Relaxed structures from a DFT study of interstitial Cu at the 30° Shockley partial in Si (Fd-3m)

They can include metastable forms and reference structures, such as a clean host or a free molecule. Learned potentials proposed many of the starting structures, and made any amorphous part.

The defect in the perfect supercell (CuSi576, charge +3), relaxed in r2SCAN:
577
Lattice="20.0042 -18.8602 0 20.0042 18.8602 0 0 0 15.3993" pbc="T T T"
Si 22.225 -15.721 -0.001
Si 17.78 -12.575 -0.001
Si 24.439 -12.578 -0.001
Si 13.336 -9.433 -0.001
Si 20.002 -9.43 -0.001
Si 26.656 -9.418 -0.001
Si 26.677 -7.058 -0.001
Si 8.891 -6.29 -0.001
Si 15.558 -6.289 -0.001
Si 22.224 -6.285 0
Si 28.895 -6.275 0
Si 22.227 -3.925 -0.001
Si 28.896 -3.917 -0.001
Si 35.566 -3.924 -0.001
Si 4.445 -3.149 -0.001
Si 11.114 -3.149 -0.001
Si 17.781 -3.146 -0.001
Si 24.448 -3.141 0
Si 31.12 -3.141 0
Si 24.451 -0.782 -0.001
Si 31.119 -0.782 -0.001
Si 0.001 -0.003 -0.001
Si 6.667 -0.013 -0.002
Si 13.338 -0.005 -0.001
Si 20.005 -0.002 0
Si 26.672 0.001 0
Si 33.341 0 0
Si 20.006 2.358 -0.002
Si 26.674 2.36 -0.001
Si 15.562 3.139 -0.001
Si 22.228 3.142 0
Si 28.895 3.143 0
Si 35.563 3.142 -0.001
Si 15.564 5.498 -0.002
Si 22.229 5.502 -0.001
Si 11.13 6.274 -0.001
Si 17.785 6.284 0
Si 24.451 6.285 0
Si 31.118 6.285 0
Cu 8.893 7.852 0.004
Si 17.787 8.644 -0.002
Si 11.179 8.668 -0.002
Si 13.397 9.449 -0.001
Si 20.008 9.428 0
Si 26.674 9.428 -0.001
Si 13.342 11.805 -0.001
Si 20.006 11.788 -0.002
Si 15.568 12.577 0
Si 22.228 12.571 0
Si 17.784 15.717 0
Si 18.892 -15.719 1.924
Si 18.891 -13.359 1.923
Si 25.549 -13.362 1.919
Si 14.447 -12.575 1.924
Si 21.113 -12.575 1.925
Si 14.448 -10.216 1.923
Si 21.113 -10.215 1.922
Si 10.003 -9.433 1.924
Si 16.669 -9.432 1.924
Si 23.334 -9.427 1.924
Si 10.003 -7.073 1.923
Si 16.67 -7.072 1.923
Si 23.335 -7.068 1.923
Si 30.006 -7.058 1.921
Si 12.225 -6.291 1.924
Si 18.891 -6.288 1.924
Si 25.556 -6.283 1.924
Si 32.232 -6.284 1.928
Si 5.558 -3.931 1.923
Si 12.226 -3.931 1.923
Si 18.893 -3.928 1.923
Si 25.561 -3.923 1.923
Si 32.23 -3.924 1.924
Si 7.78 -3.149 1.924
Si 14.448 -3.147 1.924
Si 21.115 -3.143 1.925
Si 27.783 -3.14 1.926
Si 34.453 -3.143 1.925
Si 1.112 -0.786 1.923
Si 7.78 -0.79 1.924
Si 14.45 -0.788 1.923
Si 21.117 -0.784 1.923
Si 27.785 -0.781 1.924
Si 34.453 -0.784 1.924
Si 3.334 -0.004 1.924
Si 10.004 -0.013 1.925
Si 16.671 -0.004 1.924
Si 23.338 0 1.925
Si 30.007 0.001 1.925
Si 36.675 -0.002 1.925
Si 10.011 2.345 1.935
Si 3.332 2.356 1.923
Si 16.674 2.356 1.924
Si 23.34 2.36 1.924
Si 30.007 2.36 1.924
Si 36.675 2.358 1.923
Si 5.555 3.138 1.927
Si 12.229 3.137 1.923
Si 18.895 3.141 1.925
Si 25.562 3.143 1.925
Si 32.229 3.142 1.925
Si 12.229 5.498 1.936
Si 18.896 5.501 1.924
Si 25.563 5.502 1.923
Si 32.23 5.502 1.923
Si 7.772 6.274 1.937
Si 14.453 6.282 1.924
Si 21.117 6.285 1.925
Si 27.784 6.285 1.925
Si 14.462 8.641 1.936
Si 21.119 8.645 1.924
Si 27.785 8.644 1.923
Si 10.011 9.442 1.938
Si 16.681 9.431 1.926
Si 23.34 9.428 1.925
Si 16.674 11.79 1.925
Si 23.34 11.788 1.923
Si 18.896 12.573 1.925
Si 25.562 12.57 1.924
Si 18.895 14.933 1.924
Si 21.117 15.715 1.924
Si 27.753 -10.192 1.978
Si 20.004 -16.503 3.848
Si 22.226 -15.72 3.85
Si 15.559 -13.359 3.848
Si 22.225 -13.361 3.848
Si 17.78 -12.575 3.849
Si 11.114 -10.216 3.848
Si 17.781 -10.215 3.847
Si 13.336 -9.433 3.849
Si 20.002 -9.43 3.849
Si 13.337 -7.073 3.848
Si 20.003 -7.071 3.848
Si 8.891 -6.29 3.849
Si 15.558 -6.289 3.849
Si 22.224 -6.285 3.85
Si 8.892 -3.931 3.848
Si 15.56 -3.93 3.848
Si 22.227 -3.926 3.848
Si 28.897 -3.924 3.849
Si 35.565 -3.927 3.849
Si 4.446 -3.147 3.849
Si 11.115 -3.15 3.849
Si 17.781 -3.145 3.849
Si 24.448 -3.142 3.85
Si 4.446 -0.787 3.848
Si 11.117 -0.791 3.85
Si 17.784 -0.786 3.848
Si 24.451 -0.782 3.848
Si 31.119 -0.782 3.849
Si 37.787 -0.785 3.848
Si 0 -0.003 3.849
Si 6.668 -0.005 3.849
Si 13.338 -0.004 3.848
Si 20.005 -0.001 3.849
Si 33.341 0 3.85
Si 6.667 2.354 3.85
Si 13.34 2.355 3.849
Si 20.007 2.358 3.849
Si 26.674 2.36 3.849
Si 33.341 2.359 3.848
Si 15.562 3.139 3.849
Si 22.228 3.142 3.85
Si 28.895 3.143 3.85
Si 35.563 3.142 3.849
Si 22.229 5.502 3.849
Si 28.896 5.502 3.848
Si 17.784 6.284 3.849
Si 24.451 6.285 3.85
Si 31.118 6.285 3.849
Si 24.452 8.645 3.848
Si 26.674 9.428 3.85
Si 20.007 11.789 3.849
Si 26.674 11.787 3.848
Si 22.229 12.571 3.85
Si 22.228 14.931 3.848
Si 17.783 15.715 3.85
Si 24.447 -12.578 3.852
Si 24.433 -10.219 3.851
Si 26.642 -9.409 3.898
Si 26.671 -7.054 3.851
Si 28.897 -6.283 3.853
Si 31.119 -3.142 3.851
Si 26.672 0.001 3.85
Si 8.889 3.137 3.851
Si 8.902 5.497 3.857
Si 15.562 5.499 3.85
Si 11.119 6.282 3.857
Si 11.121 8.637 3.857
Si 17.788 8.644 3.851
Si 13.34 9.432 3.852
Si 20.008 9.429 3.85
Si 13.339 11.791 3.851
Si 15.562 12.574 3.851
Si 18.892 -15.719 5.774
Si 18.892 -13.359 5.772
Si 25.56 -13.363 5.774
Si 14.447 -12.576 5.774
Si 21.114 -12.575 5.774
Si 14.448 -10.216 5.772
Si 21.111 -10.216 5.774
Si 27.791 -10.22 5.785
Si 10.003 -9.433 5.774
Si 16.669 -9.432 5.773
Si 23.331 -9.428 5.779
Si 10.003 -7.073 5.773
Si 16.67 -7.072 5.772
Si 23.336 -7.069 5.774
Si 30.01 -7.068 5.776
Si 12.225 -6.291 5.774
Si 18.892 -6.288 5.774
Si 25.556 -6.28 5.779
Si 32.231 -6.285 5.776
Si 5.558 -3.93 5.773
Si 12.227 -3.931 5.773
Si 18.893 -3.928 5.773
Si 25.561 -3.922 5.774
Si 32.231 -3.926 5.774
Si 7.78 -3.147 5.774
Si 14.448 -3.147 5.774
Si 21.115 -3.143 5.774
Si 27.784 -3.142 5.775
Si 34.453 -3.143 5.775
Si 1.112 -0.786 5.773
Si 7.781 -0.788 5.773
Si 14.45 -0.787 5.772
Si 21.117 -0.784 5.773
Si 27.785 -0.783 5.774
Si 34.453 -0.784 5.773
Si 3.334 -0.004 5.774
Si 10.002 -0.005 5.773
Si 16.671 -0.003 5.774
Si 23.338 0 5.774
Si 30.007 0 5.775
Si 36.675 -0.002 5.774
Si 3.333 2.356 5.773
Si 10.005 2.354 5.774
Si 16.673 2.357 5.774
Si 23.34 2.36 5.773
Si 30.007 2.36 5.773
Si 36.675 2.358 5.773
Si 5.555 3.139 5.775
Si 12.227 3.138 5.774
Si 18.894 3.141 5.774
Si 25.562 3.143 5.775
Si 32.229 3.142 5.774
Si 12.232 5.496 5.779
Si 18.895 5.501 5.774
Si 25.562 5.502 5.774
Si 32.23 5.502 5.773
Si 7.777 6.282 5.776
Si 14.451 6.285 5.775
Si 21.117 6.285 5.774
Si 27.784 6.285 5.775
Si 14.451 8.644 5.775
Si 21.119 8.645 5.774
Si 27.785 8.644 5.773
Si 10.005 9.434 5.777
Si 16.673 9.429 5.775
Si 23.34 9.428 5.775
Si 16.673 11.789 5.774
Si 23.34 11.788 5.773
Si 18.895 12.572 5.775
Si 25.562 12.571 5.774
Si 18.894 14.932 5.773
Si 21.116 15.714 5.774
Si 20.004 -16.503 7.697
Si 22.226 -15.72 7.698
Si 15.559 -13.359 7.698
Si 22.226 -13.36 7.697
Si 17.781 -12.576 7.699
Si 24.447 -12.576 7.699
Si 11.115 -10.216 7.697
Si 17.779 -10.216 7.697
Si 24.447 -10.217 7.698
Si 13.336 -9.433 7.699
Si 20 -9.431 7.699
Si 26.666 -9.426 7.699
Si 13.337 -7.074 7.697
Si 20.003 -7.071 7.698
Si 26.674 -7.067 7.698
Si 8.891 -6.29 7.699
Si 15.558 -6.289 7.699
Si 22.224 -6.285 7.699
Si 28.895 -6.284 7.7
Si 8.892 -3.931 7.697
Si 15.56 -3.929 7.697
Si 22.227 -3.926 7.698
Si 28.896 -3.925 7.699
Si 35.565 -3.927 7.698
Si 4.446 -3.147 7.699
Si 11.114 -3.147 7.698
Si 17.782 -3.146 7.699
Si 24.448 -3.14 7.7
Si 31.118 -3.142 7.7
Si 4.446 -0.787 7.697
Si 11.115 -0.788 7.697
Si 17.784 -0.786 7.698
Si 24.45 -0.781 7.698
Si 31.119 -0.783 7.698
Si 37.787 -0.785 7.698
Si 0 -0.003 7.699
Si 6.668 -0.005 7.698
Si 13.337 -0.005 7.698
Si 20.005 -0.002 7.699
Si 26.673 0 7.7
Si 33.341 -0.001 7.7
Si 6.669 2.354 7.697
Si 13.34 2.354 7.697
Si 20.006 2.358 7.698
Si 26.674 2.36 7.699
Si 33.341 2.359 7.698
Si 8.89 3.138 7.698
Si 15.561 3.14 7.699
Si 22.228 3.142 7.7
Si 28.895 3.143 7.7
Si 35.563 3.141 7.699
Si 8.894 5.496 7.698
Si 15.563 5.499 7.698
Si 22.229 5.502 7.698
Si 28.896 5.502 7.698
Si 11.114 6.285 7.699
Si 17.784 6.285 7.699
Si 24.451 6.285 7.7
Si 31.118 6.285 7.699
Si 11.119 8.643 7.698
Si 17.784 8.645 7.698
Si 24.452 8.645 7.698
Si 13.339 9.43 7.699
Si 20.006 9.429 7.7
Si 26.674 9.428 7.699
Si 13.339 11.79 7.699
Si 20.006 11.788 7.698
Si 26.674 11.787 7.697
Si 15.561 12.573 7.7
Si 22.228 12.571 7.699
Si 22.228 14.931 7.698
Si 17.783 15.715 7.699
Si 18.892 -15.719 9.623
Si 18.892 -13.359 9.623
Si 25.56 -13.363 9.621
Si 14.447 -12.576 9.624
Si 21.114 -12.575 9.623
Si 14.448 -10.216 9.623
Si 21.111 -10.216 9.622
Si 27.791 -10.22 9.61
Si 10.003 -9.433 9.624
Si 16.669 -9.432 9.624
Si 23.331 -9.428 9.619
Si 10.003 -7.074 9.622
Si 16.67 -7.072 9.623
Si 23.336 -7.069 9.623
Si 30.01 -7.069 9.622
Si 12.225 -6.291 9.623
Si 18.892 -6.288 9.624
Si 25.556 -6.281 9.619
Si 32.231 -6.285 9.623
Si 5.558 -3.93 9.622
Si 12.226 -3.931 9.621
Si 18.893 -3.928 9.623
Si 25.561 -3.922 9.623
Si 32.231 -3.926 9.623
Si 7.78 -3.147 9.623
Si 14.448 -3.147 9.624
Si 21.115 -3.143 9.624
Si 27.784 -3.142 9.624
Si 34.453 -3.143 9.624
Si 1.112 -0.786 9.622
Si 7.781 -0.788 9.621
Si 14.45 -0.787 9.622
Si 21.117 -0.784 9.623
Si 27.785 -0.783 9.624
Si 34.453 -0.784 9.623
Si 3.334 -0.004 9.623
Si 10.002 -0.005 9.623
Si 16.671 -0.003 9.623
Si 23.338 0 9.625
Si 30.007 0 9.624
Si 36.675 -0.002 9.624
Si 3.333 2.356 9.621
Si 10.005 2.354 9.62
Si 16.673 2.356 9.622
Si 23.34 2.36 9.623
Si 30.007 2.359 9.623
Si 36.675 2.358 9.623
Si 5.555 3.138 9.622
Si 12.226 3.138 9.623
Si 18.894 3.141 9.624
Si 25.562 3.143 9.624
Si 32.229 3.142 9.624
Si 12.231 5.496 9.617
Si 18.895 5.501 9.623
Si 25.562 5.502 9.623
Si 32.23 5.501 9.623
Si 7.777 6.282 9.621
Si 14.451 6.284 9.623
Si 21.117 6.285 9.625
Si 27.784 6.285 9.624
Si 14.451 8.644 9.621
Si 21.119 8.645 9.622
Si 27.785 8.644 9.623
Si 10.004 9.433 9.622
Si 16.673 9.429 9.624
Si 23.34 9.428 9.624
Si 16.672 11.789 9.623
Si 23.34 11.788 9.623
Si 18.894 12.572 9.624
Si 25.562 12.571 9.624
Si 18.894 14.932 9.623
Si 21.116 15.714 9.624
Si 20.004 -16.503 11.547
Si 22.226 -15.72 11.547
Si 15.559 -13.359 11.547
Si 22.224 -13.361 11.547
Si 17.78 -12.575 11.548
Si 24.448 -12.578 11.545
Si 11.114 -10.216 11.547
Si 17.781 -10.215 11.547
Si 24.433 -10.219 11.545
Si 13.336 -9.433 11.549
Si 20.002 -9.431 11.549
Si 26.642 -9.41 11.5
Si 13.337 -7.073 11.547
Si 20.003 -7.071 11.548
Si 26.671 -7.054 11.546
Si 8.891 -6.29 11.548
Si 15.558 -6.289 11.549
Si 22.224 -6.286 11.549
Si 28.897 -6.284 11.546
Si 8.892 -3.932 11.546
Si 15.56 -3.93 11.547
Si 22.227 -3.926 11.548
Si 28.897 -3.924 11.549
Si 35.565 -3.927 11.548
Si 4.446 -3.147 11.548
Si 11.114 -3.15 11.547
Si 17.781 -3.146 11.549
Si 24.448 -3.142 11.549
Si 31.119 -3.142 11.549
Si 4.446 -0.787 11.546
Si 11.117 -0.791 11.544
Si 17.783 -0.786 11.547
Si 24.451 -0.783 11.549
Si 31.119 -0.783 11.548
Si 37.787 -0.785 11.547
Si 0 -0.003 11.548
Si 6.668 -0.005 11.547
Si 13.338 -0.005 11.548
Si 20.005 -0.001 11.549
Si 26.672 0.001 11.549
Si 33.341 -0.001 11.549
Si 6.667 2.354 11.544
Si 13.34 2.355 11.546
Si 20.006 2.358 11.548
Si 26.674 2.36 11.548
Si 33.341 2.359 11.548
Si 8.889 3.137 11.545
Si 15.562 3.139 11.548
Si 22.228 3.142 11.549
Si 28.895 3.143 11.549
Si 35.563 3.141 11.549
Si 8.901 5.497 11.539
Si 15.562 5.498 11.546
Si 22.229 5.502 11.548
Si 28.896 5.502 11.548
Si 11.119 6.281 11.541
Si 17.784 6.284 11.549
Si 24.451 6.285 11.549
Si 31.118 6.285 11.549
Si 11.121 8.636 11.539
Si 17.788 8.644 11.545
Si 24.452 8.645 11.548
Si 13.339 9.432 11.546
Si 20.008 9.429 11.549
Si 26.673 9.428 11.549
Si 13.339 11.791 11.546
Si 20.007 11.789 11.547
Si 26.674 11.787 11.547
Si 15.561 12.574 11.549
Si 22.229 12.571 11.549
Si 22.228 14.931 11.547
Si 17.783 15.715 11.549
Si 27.753 -10.193 13.419
Si 18.892 -15.719 13.473
Si 18.891 -13.359 13.472
Si 25.549 -13.362 13.476
Si 14.447 -12.576 13.474
Si 21.113 -12.575 13.472
Si 14.448 -10.216 13.472
Si 21.113 -10.216 13.473
Si 10.003 -9.433 13.474
Si 16.669 -9.432 13.473
Si 23.334 -9.427 13.473
Si 10.003 -7.074 13.472
Si 16.67 -7.072 13.472
Si 23.335 -7.068 13.473
Si 30.005 -7.058 13.477
Si 12.225 -6.291 13.473
Si 18.891 -6.288 13.473
Si 25.556 -6.283 13.474
Si 32.232 -6.285 13.471
Si 5.558 -3.931 13.472
Si 12.226 -3.931 13.472
Si 18.893 -3.928 13.473
Si 25.561 -3.924 13.474
Si 32.23 -3.925 13.473
Si 7.78 -3.149 13.473
Si 14.448 -3.147 13.473
Si 21.115 -3.143 13.474
Si 27.783 -3.14 13.473
Si 34.453 -3.144 13.474
Si 1.112 -0.785 13.472
Si 7.78 -0.79 13.47
Si 14.45 -0.788 13.472
Si 21.117 -0.784 13.473
Si 27.785 -0.781 13.473
Si 34.453 -0.784 13.473
Si 3.334 -0.004 13.473
Si 10.004 -0.014 13.471
Si 16.671 -0.004 13.473
Si 23.338 0 13.474
Si 30.007 0 13.474
Si 36.675 -0.002 13.474
Si 10.011 2.345 13.459
Si 3.332 2.356 13.471
Si 16.674 2.356 13.472
Si 23.34 2.36 13.473
Si 30.007 2.359 13.473
Si 36.674 2.358 13.472
Si 5.556 3.138 13.469
Si 12.23 3.137 13.474
Si 18.895 3.141 13.474
Si 25.562 3.143 13.474
Si 32.229 3.142 13.474
Si 12.23 5.497 13.46
Si 18.896 5.501 13.473
Si 25.563 5.502 13.473
Si 32.23 5.501 13.473
Si 7.772 6.274 13.46
Si 14.453 6.282 13.474
Si 21.117 6.285 13.474
Si 27.784 6.285 13.474
Si 14.462 8.64 13.46
Si 21.119 8.645 13.473
Si 27.785 8.644 13.472
Si 10.011 9.442 13.46
Si 16.681 9.431 13.472
Si 23.34 9.428 13.474
Si 16.674 11.79 13.472
Si 23.34 11.788 13.472
Si 18.896 12.573 13.474
Si 25.562 12.57 13.474
Si 18.895 14.933 13.472
Si 21.117 15.715 13.473
Si 20.003 -16.503 15.397
Si 15.559 -13.359 15.397
Si 22.218 -13.362 15.397
Si 11.114 -10.216 15.397
Si 17.78 -10.216 15.397
Si 24.439 -10.223 15.397
Si 13.337 -7.073 15.397
Si 20.003 -7.071 15.397
Si 8.892 -3.931 15.397
Si 15.56 -3.93 15.397
Si 4.443 -0.79 15.397
Si 11.117 -0.79 15.397
Si 17.784 -0.786 15.397
Si 37.787 -0.784 15.397
Si 6.654 2.346 15.397
Si 13.341 2.354 15.397
Si 33.341 2.359 15.398
Si 8.892 3.075 15.397
Si 8.892 5.429 15.397
Si 28.896 5.502 15.398
Si 24.452 8.645 15.398
Si 26.674 11.787 15.397
Si 22.227 14.93 15.397
